Relaxed surfaces of LaTe3 (Cmcm)

Miller indices refer to the conventional cell with roughly a = 4.4 Å, b = 26.6 Å, c = 4.4 Å. A slab's termination, or an adsorbate's site, needn't be the most stable one. Unless it was free, the lattice is the bulk crystal's, which may come from another functional.

A (010) slab (2 La and 6 Te atoms), relaxed in r2SCAN+rVV10:
8
Lattice="4.3841 0 0 0 4.4315 0 0 0 25.2008" pbc="T T F"
Te 3.288 0 7.83
Te 1.096 2.216 7.82
La 3.288 2.216 10.452
Te 1.096 0 11.387
Te 3.288 2.216 13.814
La 1.096 0 14.748
Te 3.288 0 17.381
Te 1.096 2.216 17.371

A (131) slab (8 La and 24 Te atoms), relaxed in r2SCAN+rVV10:
32
Lattice="6.2336 0 0 -1.5081 14.1115 0 0 0 25.8851" pbc="T T F"
Te 3.97 9.002 7.915
La 0.853 8.238 8.099
Te 2.415 5.234 8.451
Te 5.524 5.237 8.452
Te 0.611 0.864 8.669
Te 4.14 0.896 8.678
Te 0.856 11.332 8.875
La 3.971 12.057 9.254
La 3.969 7.109 10.76
Te 0.853 7.982 11.163
Te 2.404 4.083 11.373
Te 5.529 4.086 11.38
Te 0.789 0.014 11.654
Te 3.957 0.011 11.652
Te 3.974 10.256 11.881
La 0.858 11.174 12.125
La 0.852 6.035 13.76
Te 3.969 6.953 14.004
Te 2.428 3.084 14.231
Te 5.494 3.087 14.233
Te -0.694 13.126 14.512
Te 2.414 13.123 14.505
Te 0.856 9.227 14.722
La 3.974 10.1 15.125
La 3.972 5.152 16.631
Te 0.854 5.877 17.01
Te 2.606 2.234 17.216
Te 5.311 2.201 17.207
Te -0.706 11.975 17.434
Te 2.419 11.972 17.433
La 0.857 8.971 17.787
Te 3.973 8.207 17.97

A (151) slab (8 La and 24 Te atoms), relaxed in r2SCAN+rVV10 with the first 10 atoms held:
32
Lattice="6.2336 0 0 1.6422 15.4269 0 0 0 25.8794" pbc="T T F"
Te 7.172 12.175 10.982
Te 4.055 14.27 12.208
Te 0.871 2.7 12.659
Te 3.988 2.709 12.664
La 7.172 15.077 12.68
Te 2.447 6.736 13.215
Te 5.563 6.745 13.22
La 7.139 9.795 13.2
Te 4.022 10.601 13.672
Te 7.139 12.696 14.898
Te 2.497 9.971 7.887
Te 5.599 9.97 7.889
La 7.168 12.998 8.04
Te 4.053 13.774 8.053
Te 5.533 0.422 9.48
Te 1.074 4.089 9.909
Te 3.787 4.062 9.88
La 2.416 1.086 9.958
La 4.048 11.379 10.493
Te 2.464 8.267 10.575
Te 5.599 8.264 10.573
Te 0.836 1.181 15.306
Te 3.97 1.178 15.304
La 4.029 13.493 15.386
La 4.018 8.358 15.921
Te 2.648 5.383 15.999
Te 5.361 5.356 15.971
Te 7.135 9.022 16.399
Te 4.024 11.097 17.826
La 7.143 11.873 17.84
Te 2.478 14.902 17.99
Te 5.58 14.9 17.992

A (111) slab (8 La and 24 Te atoms), relaxed in r2SCAN+rVV10:
32
Lattice="6.2336 0 0 1.5752 13.4055 0 0 0 26.913" pbc="T T F"
Te 2.112 11.603 7.892
Te 5.637 11.635 7.9
Te 0.748 5.623 8.463
La 3.865 4.909 8.804
Te 3.865 8.101 8.894
La 6.981 8.894 9.107
Te 2.302 2.057 9.802
Te 5.431 2.059 9.803
Te 2.289 11.449 10.997
Te 5.456 11.448 10.997
La 0.751 4.403 11.646
Te 3.868 5.342 11.852
Te 6.987 7.717 12.065
La 3.871 8.667 12.099
Te 2.315 1.596 12.91
Te 5.423 1.597 12.912
Te 2.319 11.084 14.001
Te 5.426 11.085 14.003
La 3.871 4.014 14.814
Te 0.755 4.963 14.848
Te 3.874 7.339 15.061
La 6.991 8.278 15.267
Te 2.285 1.233 15.916
Te 5.453 1.232 15.916
Te 2.311 10.622 17.11
Te 5.44 10.624 17.111
La 0.76 3.787 17.806
Te 3.876 4.58 18.019
La 3.877 7.772 18.109
Te 6.994 7.058 18.45
Te 2.105 1.046 19.013
Te 5.63 1.077 19.021

A (2 10 1) slab (14 La and 42 Te atoms), relaxed in r2SCAN+rVV10 with the first 22 atoms held:
56
Lattice="9.8243 0 0 -4.8271 16.5845 0 0 0 28.4844" pbc="T T F"
Te 0.936 5.932 11.795
Te -0.978 15.355 12.187
Te 3.891 6.53 12.583
Te -1.978 11.312 12.726
Te 2.892 2.487 13.122
La 5.848 3.827 13.358
Te 6.847 7.111 13.383
Te 0.978 11.91 13.514
La 1.978 15.194 13.538
Te 4.933 16.534 13.775
Te -0.021 7.709 14.171
Te 3.934 12.491 14.314
Te -1.021 3.666 14.709
La 1.935 5.006 14.946
Te 2.935 8.29 14.97
Te -2.935 13.089 15.102
La -1.935 16.373 15.126
Te 5.848 1.128 15.363
Te 5.89 8.888 15.758
Te 0.021 13.67 15.902
Te 4.891 4.845 16.297
Te 2.977 14.268 16.689
Te 5.603 2.804 7.964
Te 0.026 15.421 8.236
Te -0.96 3.555 8.763
La 7.62 0.215 8.888
Te 1.838 3.98 9.337
Te 0.85 0.019 9.768
Te 4.905 4.587 10.024
La 3.762 1.307 10.144
Te -0.849 9.914 10.368
La 0.133 13.058 10.357
Te 3.006 14.139 10.62
Te 7.886 5.308 10.911
Te 1.806 10.315 11.172
Te 6.769 1.314 11.625
Te 5.19 10.996 11.729
La -0.019 2.58 11.777
La -3.955 14.118 11.989
La 7.868 6.082 16.496
La 8.759 1.036 16.707
Te -1.277 9.205 16.756
Te 1.971 2.302 16.859
Te 2.107 9.885 17.312
Te -3.973 14.892 17.573
Te 0.907 6.061 17.864
La 3.78 7.142 18.127
Te 4.762 10.286 18.116
La 4.978 2.309 18.341
Te -0.993 15.613 18.46
Te 7.889 3.597 18.716
Te 2.074 16.221 19.148
La 1.12 3.4 19.596
Te 9.7 0.061 19.721
Te 3.887 4.779 20.249
Te 3.136 0.811 20.521

A (132) slab (12 La and 36 Te atoms), relaxed in r2SCAN+rVV10:
48
Lattice="9.8879 0 0 -3.9298 13.6369 0 0 0 27.1194" pbc="T T F"
Te 8.54 4.213 7.823
La 0.685 6.66 8.129
Te 0.508 9.705 8.359
Te 2.61 13.108 8.521
Te 3.667 6.889 8.803
Te 1.145 3.493 9.071
Te 5.223 12.823 9.106
La 3.45 10.125 9.652
La 6.466 5.831 9.943
Te 4.255 3.158 10.209
Te 6.467 9.103 10.309
Te -1.319 12.826 10.335
Te -0.475 6.618 11.02
Te 1.46 12.693 11.234
Te 7.491 2.903 11.273
La -0.491 9.875 11.445
La 2.476 5.471 11.68
Te 0.369 2.703 12.058
Te 4.452 12.371 12.178
Te 2.485 8.751 12.356
Te 3.565 2.481 12.911
Te 5.44 6.123 12.897
Te -2.396 12.284 13.062
La 5.506 9.423 13.39
La 8.397 5.063 13.73
Te 6.41 2.203 14.058
Te -1.426 8.363 14.222
Te 0.449 12.005 14.209
Te 1.53 5.735 14.763
Te -0.438 2.115 14.941
Te 3.646 11.783 15.061
La 1.538 9.015 15.439
La 4.505 4.611 15.674
Te 6.412 11.583 15.847
Te 2.554 1.793 15.885
Te 4.49 7.868 16.1
Te 5.334 1.66 16.784
Te 7.436 5.383 16.81
Te -0.241 11.328 16.911
La -2.452 8.655 17.176
La 0.565 4.362 17.467
Te 8.679 1.663 18.014
Te 2.869 10.993 18.048
Te 0.347 7.597 18.317
Te 1.405 1.379 18.599
Te 3.507 4.781 18.76
La 3.33 7.826 18.99
Te 5.362 10.273 19.296

A (171) slab (10 La and 30 Te atoms), relaxed in r2SCAN+rVV10 with the first 24 atoms held:
40
Lattice="6.2336 0 0 -1.4411 17.2124 0 0 0 31.3425" pbc="T T F"
Te 2.413 5.904 12.648
Te 5.53 5.896 12.642
Te 0.905 13.495 12.824
La 3.988 8.92 13.105
La 4.022 14.218 13.416
Te 0.871 9.643 13.697
Te 0.804 0.022 13.873
Te 3.921 0.029 13.879
Te 2.38 3.921 15.053
Te 5.496 3.929 15.059
Te 3.988 11.52 15.235
La 0.838 6.945 15.515
La 0.871 12.243 15.827
Te 3.955 7.668 16.108
Te -0.67 15.267 16.29
Te 2.447 15.259 16.283
Te 5.463 1.946 17.463
Te 2.346 1.954 17.47
Te 0.838 9.545 17.646
La 3.921 4.97 17.926
La 3.955 10.268 18.238
Te 0.804 5.692 18.518
Te -0.704 13.284 18.694
Te 2.413 13.292 18.701
Te -0.667 9.919 8.064
Te 2.426 9.917 8.064
Te 2.433 7.971 10.132
Te 5.552 7.973 10.132
La 0.88 10.966 10.818
Te 3.999 11.68 11.31
Te 3.937 7.526 19.978
La 0.802 3.127 20.214
La 0.822 8.256 20.671
Te 3.921 3.396 20.93
Te -0.742 11.274 21.099
Te 2.411 11.273 21.101
Te 0.815 5.398 22.544
La 3.933 6.151 22.732
Te 2.429 8.983 23.512
Te 5.444 8.976 23.516

A (172) slab (14 La and 42 Te atoms), relaxed in r2SCAN+rVV10 with the first 24 atoms held:
56
Lattice="9.8879 0 0 4.0144 14.9857 0 0 0 29.733" pbc="T T F"
Te 9.402 2.118 12.293
La 5.472 9.627 12.854
Te 11.388 5.738 13.057
Te 2.472 1.677 13.171
Te 7.458 12.407 13.184
Te 8.43 8.346 13.298
La 4.458 4.457 13.501
Te 5.43 1.217 14.039
Te 10.416 11.966 14.062
La 11.388 8.725 14.6
Te 7.416 4.837 14.803
Te 8.388 0.775 14.916
Te 3.486 11.506 14.93
Te 4.458 7.444 15.044
La 10.374 3.556 15.247
Te 1.458 0.315 15.785
Te 6.444 11.064 15.808
La 7.416 7.823 16.345
Te 3.444 3.935 16.549
Te 9.402 10.604 16.676
Te 8.43 14.859 16.662
Te 10.374 6.542 16.789
La 6.402 2.654 16.993
Te 12.36 10.162 17.553
Te 3.467 8.538 7.674
Te 4.218 4.593 8.022
La 6.268 7.257 8.521
Te 7.522 3.979 8.931
Te 9.337 7.621 9.345
La 3.598 11.104 9.46
Te 10.321 3.645 9.561
Te 6.492 10.209 9.732
La 2.37 6.385 9.945
Te 3.512 3.157 10.343
Te 8.56 13.502 10.719
La 9.361 10.397 11.146
Te 6.522 2.593 11.343
Te 5.408 6.656 11.387
Te 11.397 13.153 11.396
Te 2.474 9.208 11.582
La 8.453 5.412 11.759
Te 4.596 12.797 12.049
Te 11.086 14.593 17.679
La 3.492 6.771 18.18
Te 9.28 2.97 18.295
Te 4.638 14.132 18.362
Te 6.456 5.566 18.53
Te 5.382 9.677 18.597
La 2.275 1.985 18.726
Te 7.297 13.838 19.183
Te 8.433 9.177 19.502
La 9.458 5.882 19.71
Te 11.458 8.653 20.197
Te 2.409 4.612 20.451
Te 4.515 8.283 20.906
Te 7.6 7.791 21.723

A (172) slab (20 La and 60 Te atoms), relaxed in r2SCAN+rVV10 with the first 27 atoms held:
80
Lattice="9.8879 0 0 4.0144 14.9857 0 0 0 34.9701" pbc="T T F"
Te 7.416 4.837 14.803
Te 8.388 0.775 14.916
Te 3.486 11.506 14.93
Te 4.458 7.444 15.044
La 10.374 3.556 15.247
Te 1.458 0.315 15.785
Te 6.444 11.064 15.808
La 7.416 7.823 16.345
Te 3.444 3.935 16.549
Te 9.402 10.604 16.676
Te 8.43 14.859 16.662
Te 10.374 6.542 16.789
La 6.402 2.654 16.993
Te 11.388 14.399 17.53
Te 12.36 10.162 17.553
La 3.444 6.922 18.091
Te 9.36 3.034 18.294
Te 5.43 9.702 18.422
Te 4.458 13.957 18.408
Te 6.402 5.641 18.535
La 2.43 1.752 18.738
Te 8.388 9.261 19.299
Te 7.416 13.498 19.276
La 9.36 6.02 19.837
Te 5.388 2.132 20.04
Te 11.346 8.801 20.167
Te 10.374 13.056 20.154
Te 3.387 8.553 7.708
Te 4.526 4.647 7.894
La 6.264 7.359 8.525
Te 7.075 4.015 8.759
Te 9.327 7.589 9.399
Te 10.474 3.72 9.546
La 3.518 11.086 9.487
Te 6.449 10.315 9.771
La 2.41 6.383 9.973
Te 3.231 3.038 10.519
Te 8.584 13.462 10.474
Te 11.293 13.205 11.05
La 9.371 10.397 11.146
Te 6.309 2.6 11.392
Te 5.395 6.662 11.392
Te 2.462 9.191 11.633
La 8.408 5.34 11.718
Te 4.435 12.697 12.334
Te 9.377 2.052 12.391
La 5.489 9.626 12.895
Te 2.389 1.677 13.073
Te 11.354 5.753 13.051
Te 7.535 12.454 13.115
Te 8.413 8.303 13.313
La 4.411 4.444 13.512
Te 5.437 1.25 13.984
Te 10.297 11.925 14.083
La 11.369 8.714 14.658
Te 2.439 4.738 20.327
La 8.357 0.853 20.497
Te 4.45 8.36 20.973
Te 3.593 12.616 21.058
La 5.409 5.076 21.631
Te 1.453 1.255 21.778
Te 6.512 12.192 21.937
Te 8.403 3.822 22.005
Te 7.459 7.864 22.028
La 4.454 0.05 22.186
Te 10.309 7.493 22.719
Te 9.413 11.93 22.657
Te 7.325 0.232 23.538
La 1.498 4.123 23.47
Te 4.448 2.849 23.817
Te 3.521 6.966 23.766
Te 12.761 11.39 23.793
La 4.36 14.287 23.985
Te 6.644 6.517 24.634
Te 5.495 11.22 24.576
La 7.453 3.141 24.931
Te 9.262 5.783 25.569
Te 10.333 1.938 25.69
Te 2.958 5.65 26.223
Te 5.575 5.073 27.019

A (221) slab (12 La and 36 Te atoms), relaxed in r2SCAN+rVV10:
48
Lattice="9.8243 0 0 0.9995 13.4607 0 0 0 27.0294" pbc="T T F"
Te 6.012 10.603 8.006
Te 9.914 1.701 8.062
La 8.033 8.137 8.127
Te 7.839 5.084 8.152
Te 2.709 1.916 8.654
Te 1.185 7.849 8.778
Te 8.523 11.217 9.301
La 0.958 4.572 9.406
Te 6.028 1.801 9.906
La 3.965 8.833 9.998
Te 3.961 5.542 10.141
Te 1.76 11.492 10.442
Te 8.78 1.86 10.803
Te 6.894 7.96 11.021
La 6.868 4.674 11.221
Te 4.988 11.659 11.524
Te 1.964 2.153 11.767
La 9.832 9.064 11.76
Te 9.828 5.744 12.205
Te 7.744 11.789 12.356
Te 4.971 2.165 12.692
Te 2.953 8.333 12.93
La 3.012 5.009 13.192
Te 1.099 11.975 13.191
Te 7.811 2.357 13.838
La 5.898 9.323 13.837
Te 5.957 5.999 14.099
Te 3.939 12.167 14.337
Te 1.165 2.543 14.674
Te 8.906 8.588 14.824
La 8.902 5.268 15.269
Te 6.946 12.179 15.263
Te 3.922 2.673 15.506
La 2.042 9.658 15.808
Te 2.016 6.372 16.008
Te 9.954 12.473 16.227
Te 7.15 2.84 16.587
Te 4.949 8.79 16.888
La 4.945 5.499 17.032
Te 2.882 12.531 17.123
La 7.952 9.76 17.623
Te 0.387 3.115 17.729
Te 7.725 6.483 18.252
Te 6.201 12.416 18.375
La 0.877 6.195 18.903
Te 1.071 9.248 18.878
Te 2.898 3.729 19.023
Te 8.82 12.632 18.967

A (261) slab (12 La and 36 Te atoms), relaxed in r2SCAN+rVV10 with the first 18 atoms held:
48
Lattice="9.8243 0 0 2.9984 14.5765 0 0 0 26.5626" pbc="T T F"
Te 2.977 8.598 11.433
Te 9.846 5.979 11.517
Te 3.977 12.661 11.787
La 5.933 9.854 11.955
Te 1.978 2.327 12.062
Te 6.932 13.054 12.695
La 2.977 5.527 12.801
Te 4.933 2.72 12.969
Te 8.889 9.403 13.239
Te 5.933 6.783 13.324
Te 9.888 13.466 13.594
La 11.845 10.659 13.762
Te 7.889 3.132 13.868
Te 3.02 13.859 14.501
La 8.889 6.332 14.607
Te 1.021 3.525 14.775
Te 4.976 10.208 15.045
Te 2.02 7.588 15.13
Te 10.817 6.953 7.724
Te 11.977 10.815 8.118
Te 9.947 1.122 8.386
La 3.854 8.085 8.531
Te 4.723 11.459 9.114
La 1.106 4.14 9.218
Te 2.666 1.259 9.306
Te 6.897 7.797 9.479
Te 3.994 5.113 9.709
Te 7.849 11.792 10.016
Te 6.115 1.883 10.066
La 9.835 8.994 10.093
La 6.854 4.859 11.027
Te 10.83 12.328 11.007
Te 8.758 2.012 11.144
Te 6.063 14.174 15.419
La 7.967 11.328 15.535
Te 3.992 3.858 15.555
Te 6.972 4.395 16.546
La 4.987 7.192 16.47
Te 8.706 14.304 16.496
Te 10.828 11.074 16.854
Te 7.924 8.389 17.083
Te 9.157 0.351 17.257
La 3.891 12.046 17.345
Te 10.098 4.727 17.449
La 10.968 8.101 18.031
Te 1.877 0.488 18.177
Te 2.845 5.372 18.445
Te 4.005 9.233 18.838

A (152) slab (12 La and 36 Te atoms), relaxed in r2SCAN+rVV10 with the first 20 atoms held:
48
Lattice="9.8879 0 0 0.0423 14.1918 0 0 0 26.6185" pbc="T T F"
Te 9.402 2.101 11.194
Te 8.43 8.404 11.425
Te 1.5 5.787 11.507
Te 0.528 12.091 11.738
Te 2.472 1.77 12.119
La 4.458 4.571 12.105
La 1.5 8.941 12.67
Te 3.486 11.741 12.656
Te 5.43 1.421 13.037
Te 4.458 7.724 13.268
Te 7.416 5.107 13.35
Te 6.444 11.411 13.581
La 0.486 3.891 13.948
Te 8.388 1.09 13.962
La 7.416 8.261 14.514
Te 9.402 11.061 14.499
Te 1.458 0.741 14.881
Te 0.486 7.044 15.112
Te 3.444 4.427 15.193
Te 2.472 10.731 15.425
Te 9.424 7.187 7.693
Te 8.541 13.023 7.969
Te 0.738 3.377 8.287
La 2.407 6.133 8.59
Te 1.186 12.958 8.93
La 9.53 10.08 9.014
Te 3.273 2.786 9.367
Te 5.457 6.472 9.508
Te 2.544 9.171 9.567
Te 4.651 12.453 9.833
La 8.409 5.317 10.177
Te 6.434 2.533 10.269
Te 7.354 12.331 10.832
La 5.415 9.493 10.867
Te 4.52 0.501 15.786
La 6.459 3.339 15.751
Te 5.44 10.298 16.349
La 3.465 7.515 16.441
Te 7.223 0.379 16.785
Te 9.33 3.661 17.052
Te 6.417 6.359 17.111
Te 8.601 10.046 17.251
La 2.344 2.751 17.605
Te 0.843 14.065 17.689
La 9.467 6.699 18.028
Te 1.248 9.455 18.331
Te 3.375 14.001 18.65
Te 2.45 5.644 18.926

A (241) slab (12 La and 36 Te atoms), relaxed in r2SCAN+rVV10:
48
Lattice="9.8243 0 0 -2.9133 13.8896 0 0 0 26.887" pbc="T T F"
Te 5.068 6.83 7.655
Te 3.073 10.354 7.872
Te 6.856 1.061 8.671
La 7.824 7.812 8.795
Te 5.694 10.858 8.798
La 5.149 3.97 8.935
Te -0.882 10.859 9.502
Te 8.004 4.761 9.628
Te 1.01 7.2 9.663
Te 9.396 1.14 9.752
Te 3.09 1.638 9.941
La 3.893 8.42 10.331
Te 1.856 11.336 10.395
La 1.015 4.109 10.94
Te 5.599 1.657 11.4
Te 4.841 11.591 11.437
Te 3.971 5.351 11.51
Te 6.861 7.936 11.72
La 0.039 9.078 12.236
Te 8.726 1.866 12.438
Te -1.833 12.017 12.631
La 6.915 4.696 12.696
Te 0.916 12.173 13.266
Te 0.024 5.903 13.398
Te 2.974 8.55 13.489
Te 2.082 2.28 13.621
La 5.907 9.757 14.191
Te 4.831 2.436 14.256
Te 4.097 12.587 14.449
La 2.96 5.375 14.651
Te 5.962 6.516 15.167
Te -0.973 9.102 15.377
Te 7.981 2.862 15.45
Te -2.601 12.795 15.487
La 1.983 10.344 15.947
Te 1.143 3.117 16.492
La -0.895 6.033 16.556
Te -0.092 12.815 16.946
Te 3.427 13.313 17.135
Te 1.989 7.253 17.224
Te 4.819 9.691 17.26
Te 3.881 3.594 17.385
La -2.151 10.482 17.952
Te 7.129 3.595 18.089
La 4.999 6.641 18.092
Te 5.967 13.391 18.216
Te -0.074 4.099 19.015
Te 7.755 7.622 19.232
